Relaxed structures from a DFT study of the aqueous cleavage of the Si-N bond of Si(OH)2-NH in the ring Si(OH)2NH(SiH2NH)3 (a cluster model of silicon nitride) by HF2⁻; 3 further explicit waters

They can include metastable forms and fragments. Learned potentials proposed many of the starting structures.

The reactants' complex (2 F, 19 H, 4 N, 5 O and 4 Si atoms, charge -1, singlet), relaxed in B3LYP-D4 in a continuum of water:
34
pbc="F F F"
O 0.43 1.595 0.374
Si 1.532 0.687 -0.446
O 3.054 0.975 0.093
N 1.477 1.111 -2.104
Si 0.677 0.254 -3.375
N -0.97 -0.135 -3.023
Si -1.586 -1.592 -2.341
N -1.647 -1.565 -0.598
Si -0.26 -1.755 0.439
N 1.105 -0.973 -0.267
F 1.862 -0.341 3.798
F 3.669 0.02 2.448
O -2.495 1.072 2.816
O 0.222 1.64 3.015
O -2.293 1.252 0.065
H 0.429 1.608 1.376
H 3.294 0.636 0.996
H 1.891 2.006 -2.367
H 0.767 1.13 -4.568
H 1.326 -1.05 -3.654
H -1.593 0.673 -2.942
H -0.697 -2.675 -2.825
H -2.981 -1.823 -2.785
H -2.525 -1.916 -0.204
H 0.12 -3.182 0.602
H -0.622 -1.202 1.763
H 1.823 -1.625 -0.59
H 2.748 -0.172 3.139
H -2.701 0.15 3.032
H -2.5 1.107 1.826
H 0.744 0.881 3.361
H -0.727 1.375 3.066
H -1.346 1.523 0.087
H -2.23 0.31 -0.206

The products' complex (2 F, 19 H, 4 N, 5 O and 4 Si atoms, charge -1, singlet), relaxed in B3LYP-D4 in a continuum of water:
34
pbc="F F F"
O 0.596 2.29 -0.144
Si 2.011 1.788 0.498
O 1.811 0.647 1.626
N 3.121 1.276 -0.682
Si 3.182 -0.297 -1.418
N 1.59 -0.897 -1.647
Si 0.718 -2.153 -0.844
N -0.649 -1.617 0.058
Si -2.284 -1.466 -0.448
N -2.622 0.112 -1.106
F 2.68 3.095 1.194
F -0.461 -0.013 2.503
O -2.047 -1.776 3.637
O -0.453 1.245 -2.569
O -1.627 1.929 1.273
H -0.245 2.234 0.396
H 0.905 0.395 1.993
H 3.782 1.972 -1.032
H 3.933 -0.117 -2.686
H 3.891 -1.296 -0.581
H 0.984 -0.274 -2.197
H 0.174 -3.114 -1.837
H 1.695 -2.832 0.04
H -0.451 -1.128 0.943
H -2.561 -2.435 -1.534
H -3.152 -1.765 0.724
H -3.486 0.192 -1.645
H -2.592 0.876 -0.424
H -2.646 -2.048 2.926
H -1.445 -1.114 3.21
H -1.226 0.791 -2.145
H -0.015 1.681 -1.809
H -1.266 1.18 1.83
H -1.847 2.637 1.897

An intermediate (2 F, 19 H, 4 N, 5 O and 4 Si atoms, charge -1, singlet), relaxed in B3LYP-D4 in a continuum of water:
34
pbc="F F F"
O 2.403 -1.62 -1.041
Si 0.992 -0.825 -0.559
O 0.053 -2.323 -0.669
N 0.073 0.024 -1.795
Si 0.552 1.554 -2.455
N 0.302 2.899 -1.395
Si 0.905 3.269 0.184
N 0.38 2.281 1.502
Si 0.981 0.756 2.069
N 0.603 -0.627 1.119
F 1.95 0.709 -0.404
F -2.468 -2.823 2.286
O -2.488 -1.967 0.056
O -0.019 -4.089 1.476
O -2.309 0.734 -0.294
H 3.16 -1.023 -1.116
H 0.168 -2.806 -1.5
H -0.533 -0.547 -2.383
H 1.95 1.541 -2.953
H -0.335 1.797 -3.626
H -0.494 3.479 -1.666
H 2.385 3.288 0.177
H 0.396 4.638 0.465
H -0.508 2.566 1.917
H 2.444 0.896 2.28
H 0.342 0.529 3.395
H -0.015 -1.315 1.542
H -2.499 -2.417 1.322
H -2.559 -0.978 0.023
H -1.561 -2.147 -0.28
H 0.082 -3.496 0.695
H -0.832 -3.759 1.901
H -2.045 1.214 0.505
H -1.458 0.586 -0.779

An intermediate (2 F, 19 H, 4 N, 5 O and 4 Si atoms, charge -1, singlet), relaxed in B3LYP-D4 in a continuum of water:
34
pbc="F F F"
O 2.683 -2.184 -0.407
Si 1.259 -1.462 0.093
O 2.013 0.134 0.046
N 0.158 -0.906 -1.304
Si 0.605 0.693 -2.045
N 0.271 2.013 -1.019
Si 1.045 2.582 0.427
N 0.611 1.765 1.897
Si 1.214 0.27 2.555
N 0.728 -1.146 1.695
F 0.433 -2.992 0.049
F -2.42 -0.677 -0.568
O -2.335 -3.097 0.499
O -3.43 0.606 -2.618
O -2.259 1.045 1.425
H 2.629 -3.145 -0.512
H 2.965 0.162 -0.116
H 0.122 -1.64 -2.025
H 1.972 0.568 -2.578
H -0.335 0.806 -3.188
H -0.552 2.553 -1.292
H 2.507 2.698 0.233
H 0.507 3.958 0.61
H 0.221 2.393 2.602
H 2.686 0.318 2.737
H 0.604 0.171 3.909
H 0.105 -1.805 2.157
H -0.845 -0.842 -0.972
H -2.461 -2.195 0.113
H -1.372 -3.227 0.416
H -2.667 0.834 -3.169
H -3.041 0.115 -1.846
H -2.316 0.399 0.677
H -1.304 1.236 1.515

An intermediate (2 F, 19 H, 4 N, 5 O and 4 Si atoms, charge -1, singlet), relaxed in B3LYP-D4 in a continuum of water:
34
pbc="F F F"
O 2.873 0.782 -1.567
Si 1.625 0.252 -0.576
O 1.308 -1.365 -0.498
N 0.575 1.442 0.162
Si -0.499 2.648 -0.453
N -2.006 1.947 -0.926
Si -2.779 0.496 -0.389
N -1.812 -0.863 -0.839
Si -0.905 -0.909 -2.28
N 0.538 0.189 -2.266
F 1.464 -2.945 1.527
F 2.661 0.256 0.815
O 1.985 -1.027 3.182
O -1.142 -2.52 1.648
O -0.54 0.038 2.723
H 3.696 0.956 -1.087
H 1.211 -0.168 -2.956
H 1.013 1.782 1.02
H -0.635 3.649 0.637
H 0.029 3.346 -1.658
H -2.564 2.521 -1.562
H -4.11 0.497 -1.045
H -2.96 0.421 1.08
H -1.534 -1.499 -0.08
H -1.744 -0.384 -3.382
H -0.404 -2.254 -2.609
H 0.305 1.121 -2.626
H 1.465 -1.91 0.324
H 2.384 -0.426 2.526
H 1.8 -1.838 2.626
H -0.183 -2.77 1.588
H -1.103 -1.639 2.077
H -0.359 0.476 1.87
H 0.346 -0.306 2.994
